Relaxed structures: I4/mcm Nb5Ge3(101) on C2/c LaNbO4(010)

1 cell of Nb5Ge3(101) on 2 of LaNbO4(010), with [11-1] along [100]; the film is strained by +4.2% and −4.5% in the plane and +0.6% along its normal. The learned potential PET-MAD placed the film on the substrate, for up to three pairs of terminations. DFT then relaxed up to 6 Å on each side of the interface, with the rest of the substrate held and the rest of the film rigid, and the same atoms of each slab alone.

The interface (18 Ge, 16 La, 46 Nb and 64 O atoms), relaxed in r2SCAN+rVV10:
144
Lattice="-4.7843 5.5417 0 -5.6009 -5.5417 0 0 0 50.4" pbc="T T F"
O -5.529 -1.071 7.184
O -7.452 1.091 7.183
O -2.26 1.091 7.183
O -5.12 4.471 7.184
La -4.101 -2.765 8.065
La -3.693 2.777 8.065
Nb -6.493 0.007 8.293
Nb -1.3 0.007 8.293
O -5.653 -4.271 9.088
O -7.733 -1.263 9.086
O -2.541 -1.263 9.086
O -5.245 1.27 9.088
O -5.057 -1.333 9.898
O -7.922 1.338 9.897
O -2.729 1.338 9.897
O -4.649 4.208 9.898
Nb -9.087 0.003 10.656
Nb -3.895 0.003 10.656
La -6.694 -2.767 10.984
La -6.285 2.774 10.984
O -5.488 -4.719 11.825
O -7.906 -0.821 11.827
O -2.714 -0.821 11.827
O -5.08 0.822 11.825
O -5.276 -1.942 12.865
O -7.706 1.942 12.865
O -2.513 1.942 12.865
O -4.867 3.599 12.865
La -6.491 0 13.732
La -1.298 0 13.732
Nb -4.099 -2.771 14.032
Nb -3.69 2.771 14.032
O -5.233 -4.08 14.849
O -8.157 -1.461 14.849
O -2.964 -1.461 14.849
O -4.825 1.461 14.849
O -5.56 -1.461 15.59
O -7.421 1.461 15.59
O -2.229 1.461 15.59
O -5.152 4.08 15.59
Nb -6.695 -2.771 16.407
Nb -6.287 2.771 16.407
La -9.087 0 16.708
La -3.894 0 16.708
O -5.518 -3.599 17.574
O -7.872 -1.942 17.574
O -2.679 -1.942 17.574
O -5.11 1.942 17.574
O -5.314 -0.829 18.599
O -7.668 0.828 18.599
O -2.475 0.828 18.599
O -4.906 4.713 18.599
La -4.099 -2.771 19.465
La -3.69 2.771 19.465
Nb -6.491 0 19.765
Nb -1.298 0 19.765
O -5.764 -4.232 20.583
O -7.625 -1.31 20.583
O -2.433 -1.31 20.583
O -5.356 1.31 20.583
O -5.029 -1.31 21.323
O -7.952 1.31 21.323
O -2.76 1.31 21.323
O -4.621 4.232 21.323
Nb -9.087 0 22.14
Nb -3.894 0 22.14
La -6.695 -2.771 22.441
La -6.287 2.771 22.441
O -5.48 -4.713 23.307
O -7.91 -0.829 23.307
O -2.718 -0.829 23.307
O -5.071 0.828 23.307
O -2.553 1.905 24.273
O -4.849 3.601 24.288
O -5.27 -1.958 24.414
O -7.746 1.916 24.383
La -6.478 0.016 25.22
La -1.272 0.016 25.168
Nb -3.682 2.773 25.475
Nb -4.077 -2.768 25.582
O -7.936 -1.582 26.186
O -2.861 -1.457 26.262
O -4.932 1.537 26.314
O -5.359 -3.998 26.447
O -4.875 4.11 26.944
O -2.382 1.444 26.951
O -7.594 1.596 27.148
O -5.423 -1.466 27.175
Nb -6.776 -2.769 27.68
Nb -6.229 2.933 27.721
La -3.91 0.076 28.22
La -9.188 0.228 28.383
O -8.076 -1.811 28.725
O -2.126 -1.347 28.803
O -5.341 1.896 29.028
O -6.238 -3.725 29.267
Nb -7.791 -2.479 30.598
Ge -3.323 -3.211 31.064
Nb -5.413 1.706 31.109
Ge -4.499 4.237 31.138
Nb -5.069 -1.276 31.268
Nb -5.869 -4.228 31.475
Ge -3.023 0.715 31.656
Nb -7.738 -0.1 32.078
Nb -1.935 -1.431 32.658
Ge -6.678 -2.209 33.245
Ge -9.984 -0.219 33.526
Nb -4.784 -0.235 33.514
Nb -3.806 2.778 33.464
Nb -4.24 -3.231 33.727
Ge -6.376 1.862 33.983
Nb -1.837 1 34.386
Nb -7.67 -0.306 35.031
Ge -3.122 -1.141 35.427
Nb -5.29 3.943 35.705
Ge -5.117 -4.643 35.864
Nb -4.725 0.928 35.87
Nb -5.699 -2.074 35.991
Ge -2.852 2.926 36.256
Nb -7.555 2.126 36.664
Nb -1.784 0.803 37.372
Ge -6.482 0.003 37.775
Nb -9.237 -0.536 38.043
Ge -5.039 -3.51 38.17
Nb -4.611 2.005 38.164
Nb -4.044 -1.004 38.312
Ge -6.217 4.047 38.581
Nb -7.27 -2.3 38.963
Nb -7.489 1.923 39.679
Ge -2.965 1.075 40.003
Nb -5.936 -4.931 40.27
Ge -4.953 -2.38 40.452
Nb -5.55 0.14 40.631
Nb -4.56 3.168 40.552
Ge -8.293 -0.427 40.747
Nb -2.666 -1.183 41.332
Nb -7.197 -2.528 41.916
Ge -6.322 2.22 42.414
Nb -4.303 -3.95 42.45
Nb -3.867 1.125 42.664
Nb -4.192 4.288 42.872
Ge -4.85 -1.352 42.989
Ge -1.212 0.629 42.957
Nb -7.166 -0.156 43.252

The strained slab of I4/mcm Nb5Ge3(101) alone (18 Ge and 30 Nb atoms), relaxed in r2SCAN+rVV10:
48
Lattice="-4.7843 5.5417 0 -5.6009 -5.5417 0 0 0 25.6" pbc="T T F"
Nb -7.79 -2.497 6.598
Ge -4.505 4.271 6.726
Ge -3.289 -3.228 6.82
Nb -5.129 -1.387 6.928
Nb -5.433 1.797 7.126
Nb -5.774 -4.204 7.354
Ge -3.005 0.675 7.373
Nb -7.737 -0.101 7.86
Nb -1.872 -1.41 8.469
Ge -6.622 -2.148 9.063
Nb -4.744 -0.214 9.237
Nb -3.782 2.79 9.177
Ge -9.962 -0.239 9.339
Nb -4.213 -3.21 9.522
Ge -6.354 1.856 9.78
Nb -1.804 1.036 10.148
Nb -7.653 -0.285 10.839
Ge -3.106 -1.11 11.184
Nb -5.278 3.969 11.534
Ge -5.098 -4.628 11.644
Nb -4.706 0.942 11.65
Nb -5.68 -2.06 11.771
Ge -2.833 2.941 12.037
Nb -7.536 2.141 12.444
Nb -1.765 0.818 13.153
Ge -6.463 0.018 13.555
Nb -9.217 -0.521 13.823
Nb -4.592 2.019 13.944
Ge -5.02 -3.495 13.95
Nb -4.025 -0.989 14.092
Ge -6.198 4.062 14.361
Nb -7.251 -2.285 14.743
Nb -7.47 1.938 15.459
Ge -2.946 1.09 15.784
Nb -5.917 -4.917 16.05
Ge -4.934 -2.366 16.233
Nb -4.541 3.183 16.332
Nb -5.531 0.154 16.411
Ge -8.274 -0.413 16.527
Nb -2.647 -1.168 17.112
Nb -7.178 -2.513 17.696
Nb -4.284 -3.935 18.23
Ge -6.303 2.235 18.194
Nb -3.848 1.139 18.445
Ge -1.192 0.643 18.737
Nb -4.173 4.302 18.652
Ge -4.83 -1.338 18.769
Nb -7.146 -0.141 19.032

The interface (18 Ge, 16 La, 46 Nb and 64 O atoms), relaxed in r2SCAN+rVV10:
144
Lattice="-4.7843 5.5417 0 -5.6009 -5.5417 0 0 0 50.4" pbc="T T F"
O -5.529 -1.071 7.135
O -7.452 1.091 7.134
O -2.26 1.091 7.134
O -5.12 4.471 7.135
La -4.101 -2.765 8.016
La -3.693 2.777 8.016
Nb -6.493 0.007 8.244
Nb -1.3 0.007 8.244
O -5.653 -4.271 9.039
O -7.733 -1.263 9.038
O -2.541 -1.263 9.038
O -5.245 1.27 9.039
O -5.057 -1.333 9.849
O -7.922 1.338 9.849
O -2.729 1.338 9.849
O -4.649 4.208 9.849
Nb -9.087 0.003 10.608
Nb -3.895 0.003 10.608
La -6.694 -2.767 10.935
La -6.285 2.774 10.935
O -5.488 -4.719 11.776
O -7.906 -0.821 11.778
O -2.714 -0.821 11.778
O -5.08 0.822 11.776
O -5.276 -1.942 12.817
O -7.706 1.942 12.817
O -2.513 1.942 12.817
O -4.867 3.599 12.817
La -6.491 0 13.683
La -1.298 0 13.683
Nb -4.099 -2.771 13.983
Nb -3.69 2.771 13.983
O -5.233 -4.08 14.801
O -8.157 -1.461 14.801
O -2.964 -1.461 14.801
O -4.825 1.461 14.801
O -5.56 -1.461 15.541
O -7.421 1.461 15.541
O -2.229 1.461 15.541
O -5.152 4.08 15.541
Nb -6.695 -2.771 16.359
Nb -6.287 2.771 16.359
La -9.087 0 16.659
La -3.894 0 16.659
O -5.518 -3.599 17.525
O -7.872 -1.942 17.525
O -2.679 -1.942 17.525
O -5.11 1.942 17.525
O -5.314 -0.829 18.55
O -7.668 0.828 18.55
O -2.475 0.828 18.55
O -4.906 4.713 18.55
La -4.099 -2.771 19.416
La -3.69 2.771 19.416
Nb -6.491 0 19.717
Nb -1.298 0 19.717
O -5.764 -4.232 20.534
O -7.625 -1.31 20.534
O -2.433 -1.31 20.534
O -5.356 1.31 20.534
O -5.029 -1.31 21.275
O -7.952 1.31 21.275
O -2.76 1.31 21.275
O -4.621 4.232 21.275
Nb -9.087 0 22.092
Nb -3.894 0 22.092
La -6.695 -2.771 22.392
La -6.287 2.771 22.392
O -5.48 -4.713 23.259
O -7.91 -0.829 23.259
O -2.718 -0.829 23.259
O -5.071 0.828 23.259
O -5.249 -1.944 24.227
O -2.537 1.907 24.343
O -7.722 1.958 24.256
O -4.848 3.593 24.306
La -6.497 0.004 25.113
La -1.298 -0.005 25.151
Nb -4.097 -2.746 25.46
Nb -3.699 2.776 25.51
O -8.044 -1.499 26.212
O -5.415 -3.965 26.273
O -2.784 -1.541 26.274
O -4.932 1.482 26.333
O -5.289 -1.415 26.822
O -7.694 1.492 26.904
O -4.961 3.971 27.011
O -2.359 1.538 27.161
Nb -6.633 -2.611 27.627
Nb -6.3 2.634 27.635
La -3.862 -0.018 28.192
La -9.28 0.073 28.158
O -7.279 -1.213 28.699
O -2.243 -1.722 28.936
O -5.846 1.311 28.912
O -5.632 -3.316 29.058
Nb -6.723 -0.108 30.399
Nb -1.899 -1.601 30.941
Nb -5.396 -3.14 31.184
Ge -4.361 -0.549 31.339
Ge -7.976 -2.365 31.352
Nb -9.713 -0.445 31.482
Nb -4.891 2.135 31.858
Ge -7.672 1.647 32.092
Nb -2.023 0.77 32.333
Nb -6.569 -0.568 33.124
Ge -5.707 4.226 33.556
Nb -3.714 -1.887 33.709
Nb -9.43 0.619 33.833
Ge -4.248 0.646 33.881
Nb -3.273 3.184 34.078
Ge -6.257 -2.881 34.269
Nb -6.497 1.896 34.724
Nb -1.952 0.548 35.353
Ge -7.784 -0.251 35.788
Nb -5.171 -0.741 36.047
Nb -4.603 -3.746 36.194
Ge -4.179 1.767 36.188
Nb -4.76 4.335 36.315
Ge -2.73 -1.748 36.581
Nb -7.433 -2.548 36.988
Nb -6.446 1.671 37.696
Ge -0.759 0.87 38.099
Nb -3.514 0.332 38.367
Nb -4.488 -2.675 38.494
Ge -4.078 2.901 38.487
Nb -8.698 -0.142 38.643
Ge -6.092 -0.623 38.888
Nb -1.526 -1.429 39.301
Nb -7.369 -2.744 40.013
Ge -7.593 1.929 40.326
Nb -4.965 1.51 40.619
Nb -4.411 -1.493 40.818
Ge -4.002 4.041 40.795
Nb -5.398 -4.511 40.907
Ge -2.549 0.438 41.08
Nb -7.242 -0.3 41.708
Nb -6.331 3.867 42.259
Ge -6.165 -2.532 42.605
Nb -3.299 2.446 42.746
Nb -3.611 -3.503 42.987
Nb -4.183 -0.523 43.11
Ge -9.584 -0.47 43.155
Ge -5.769 1.535 43.345

The strained slab of I4/mcm Nb5Ge3(101) alone (18 Ge and 30 Nb atoms), relaxed in r2SCAN+rVV10:
48
Lattice="-4.7843 5.5417 0 -5.6009 -5.5417 0 0 0 25.92" pbc="T T F"
Nb -6.824 -0.358 6.551
Nb -1.947 -1.639 7.008
Ge -8.128 -2.549 7.189
Ge -4.362 -0.521 7.25
Nb -9.788 -0.536 7.537
Nb -5.525 -2.97 7.697
Nb -4.999 2.057 7.925
Ge -7.776 1.589 7.996
Nb -2.103 0.681 8.424
Nb -6.638 -0.633 9.122
Ge -5.735 4.159 9.597
Nb -3.727 -1.948 9.739
Nb -9.473 0.565 9.864
Ge -4.316 0.556 9.925
Nb -3.325 3.095 10.106
Ge -6.301 -2.93 10.382
Nb -6.522 1.848 10.796
Nb -1.994 0.462 11.416
Ge -7.816 -0.317 11.819
Nb -5.202 -0.808 12.097
Nb -4.634 -3.814 12.244
Ge -4.21 1.699 12.238
Nb -4.792 4.268 12.364
Ge -2.761 -1.815 12.63
Nb -7.465 -2.615 13.038
Nb -6.478 1.603 13.746
Ge -0.791 0.803 14.148
Nb -3.545 0.264 14.417
Nb -4.52 -2.742 14.543
Ge -4.11 2.834 14.537
Nb -8.73 -0.209 14.693
Ge -6.123 -0.69 14.938
Nb -1.558 -1.496 15.351
Nb -7.401 -2.811 16.063
Ge -7.624 1.861 16.376
Nb -4.997 1.443 16.668
Ge -4.034 3.974 16.845
Nb -4.442 -1.56 16.867
Nb -5.43 -4.578 16.957
Ge -2.58 0.37 17.13
Nb -7.274 -0.367 17.758
Nb -6.363 3.8 18.308
Ge -6.196 -2.599 18.655
Nb -3.33 2.379 18.796
Nb -3.643 -3.57 19.036
Nb -4.215 -0.59 19.16
Ge -9.615 -0.537 19.205
Ge -5.8 1.468 19.395

The interface (18 Ge, 16 La, 46 Nb and 64 O atoms), relaxed in r2SCAN+rVV10:
144
Lattice="-4.7843 5.5417 0 -5.6009 -5.5417 0 0 0 50.4" pbc="T T F"
O -7.452 1.091 7.049
O -2.26 1.091 7.049
O -5.529 -1.071 7.05
O -5.12 4.471 7.05
La -4.101 -2.765 7.931
La -3.693 2.777 7.931
Nb -6.493 0.007 8.159
Nb -1.3 0.007 8.159
O -5.653 -4.271 8.954
O -7.733 -1.263 8.953
O -2.541 -1.263 8.953
O -5.245 1.27 8.954
O -5.057 -1.333 9.764
O -7.922 1.338 9.764
O -2.729 1.338 9.764
O -4.649 4.208 9.764
Nb -9.087 0.003 10.523
Nb -3.895 0.003 10.523
La -6.694 -2.767 10.85
La -6.285 2.774 10.85
O -5.488 -4.719 11.691
O -7.906 -0.821 11.693
O -2.714 -0.821 11.693
O -5.08 0.822 11.691
O -5.276 -1.942 12.732
O -7.706 1.942 12.732
O -2.513 1.942 12.732
O -4.867 3.599 12.732
La -6.491 0 13.598
La -1.298 0 13.598
Nb -4.099 -2.771 13.898
Nb -3.69 2.771 13.898
O -5.233 -4.08 14.716
O -8.157 -1.461 14.716
O -2.964 -1.461 14.716
O -4.825 1.461 14.716
O -5.56 -1.461 15.456
O -7.421 1.461 15.456
O -2.229 1.461 15.456
O -5.152 4.08 15.456
Nb -6.695 -2.771 16.273
Nb -6.287 2.771 16.273
La -9.087 0 16.574
La -3.894 0 16.574
O -5.518 -3.599 17.44
O -7.872 -1.942 17.44
O -2.679 -1.942 17.44
O -5.11 1.942 17.44
O -5.314 -0.829 18.465
O -7.668 0.828 18.465
O -2.475 0.828 18.465
O -4.906 4.713 18.465
La -4.099 -2.771 19.331
La -3.69 2.771 19.331
Nb -6.491 0 19.632
Nb -1.298 0 19.632
O -5.764 -4.232 20.449
O -7.625 -1.31 20.449
O -2.433 -1.31 20.449
O -5.356 1.31 20.449
O -5.029 -1.31 21.19
O -7.952 1.31 21.19
O -2.76 1.31 21.19
O -4.621 4.232 21.19
Nb -9.087 0 22.007
Nb -3.894 0 22.007
La -6.695 -2.771 22.307
La -6.287 2.771 22.307
O -5.48 -4.713 23.174
O -7.91 -0.829 23.174
O -2.718 -0.829 23.174
O -5.071 0.828 23.174
O -7.741 1.941 24.142
O -5.269 -1.929 24.189
O -2.539 1.928 24.214
O -4.852 3.584 24.228
La -6.489 -0.004 25.05
La -1.303 -0.004 25.066
Nb -4.099 -2.792 25.354
Nb -3.676 2.774 25.414
O -5.373 -4.017 26.135
O -8.066 -1.492 26.165
O -2.877 -1.524 26.188
O -4.929 1.516 26.253
O -7.658 1.469 26.766
O -5.451 -1.419 26.927
O -2.311 1.443 26.93
O -5.006 4.037 26.934
Nb -6.376 2.76 27.516
Nb -6.578 -2.831 27.649
La -9.038 -0.069 28.059
La -3.926 0.087 28.117
O -5.391 -3.646 28.811
O -2.358 -1.695 28.838
O -5.882 1.494 28.836
O -7.741 -2.003 28.858
Nb -6.741 0.897 30.667
Ge -1.655 0.924 30.729
Ge -5.133 -1.105 30.775
Nb -2.543 -1.586 30.907
Nb -7.769 -1.849 31.013
Nb -4.804 -3.64 31.233
Ge -4.796 3.068 31.306
Nb -3.816 0.849 32.295
Ge -8.456 0.127 32.801
Ge -6.994 -3.465 32.995
Nb -0.871 -0.497 32.998
Nb -6.619 2.052 33.014
Nb -6.039 -0.97 33.283
Ge -3.413 -1.38 33.61
Nb -3.644 3.32 33.938
Nb -4.712 -3.554 34.562
Ge -4.941 1.17 34.965
Nb -2.304 0.721 35.242
Ge -6.936 -2.346 35.408
Nb -6.534 3.212 35.398
Nb -7.519 0.239 35.548
Ge -4.656 5.224 35.797
Nb -4.575 -1.118 36.204
Nb -3.588 3.1 36.912
Ge -3.502 -3.242 37.315
Nb -6.257 -3.78 37.583
Ge -6.844 -1.213 37.71
Nb -1.631 -1.24 37.704
Nb -5.848 1.293 37.852
Ge -3.236 0.814 38.111
Nb -9.062 0.023 38.515
Nb -4.503 -1.342 39.177
Ge -4.747 3.41 39.541
Nb -7.741 -2.614 39.844
Ge -6.733 -0.081 40.004
Nb -1.549 -0.06 40.042
Nb -7.315 2.434 40.16
Ge -5.304 -3.644 40.335
Nb -4.414 1.131 40.838
Nb -8.975 -0.22 41.488
Ge -3.257 -1.067 41.894
Nb -6.08 -1.575 42.044
Nb -5.562 3.467 42.239
Nb -1.3 1.053 42.404
Ge -6.703 1.03 42.653
Ge -2.986 3.015 42.755
Nb -4.268 -3.376 42.866
Nb -4.264 0.792 43.428

The strained slab of I4/mcm Nb5Ge3(101) alone (18 Ge and 30 Nb atoms), relaxed in r2SCAN+rVV10:
48
Lattice="-4.7843 5.5417 0 -5.6009 -5.5417 0 0 0 25.92" pbc="T T F"
Ge -5.215 -1.021 6.524
Ge -1.441 0.98 6.632
Nb -6.837 0.996 6.744
Nb -2.576 -1.506 6.854
Nb -7.741 -1.933 7.117
Ge -4.894 3.007 7.147
Nb -4.711 -3.383 7.614
Nb -3.774 0.846 8.139
Ge -8.45 0.095 8.799
Nb -0.843 -0.534 8.941
Ge -7.026 -3.523 9.02
Nb -6.597 2.04 9.037
Nb -6.053 -0.982 9.212
Ge -3.416 -1.397 9.508
Nb -3.652 3.283 9.868
Nb -4.696 -3.557 10.548
Ge -4.923 1.14 10.933
Nb -2.298 0.689 11.232
Ge -6.934 -2.362 11.361
Nb -6.531 3.204 11.368
Nb -7.498 0.22 11.523
Ge -4.644 5.204 11.763
Nb -4.562 -1.138 12.171
Nb -3.575 3.08 12.879
Ge -3.489 -3.261 13.281
Nb -6.244 -3.8 13.55
Nb -1.619 -1.26 13.67
Ge -6.831 -1.233 13.677
Nb -5.835 1.273 13.818
Ge -3.224 0.794 14.078
Nb -9.05 0.003 14.481
Nb -4.49 -1.362 15.144
Ge -4.734 3.39 15.508
Nb -7.728 -2.634 15.811
Ge -6.721 -0.101 15.97
Nb -1.537 -0.079 16.008
Nb -7.303 2.415 16.127
Ge -5.291 -3.664 16.301
Nb -4.402 1.111 16.805
Nb -8.962 -0.24 17.455
Ge -3.245 -1.086 17.861
Nb -6.067 -1.595 18.01
Nb -5.549 3.447 18.206
Nb -1.288 1.034 18.371
Ge -6.69 1.01 18.62
Ge -2.973 2.995 18.722
Nb -4.255 -3.396 18.833
Nb -4.251 0.773 19.395
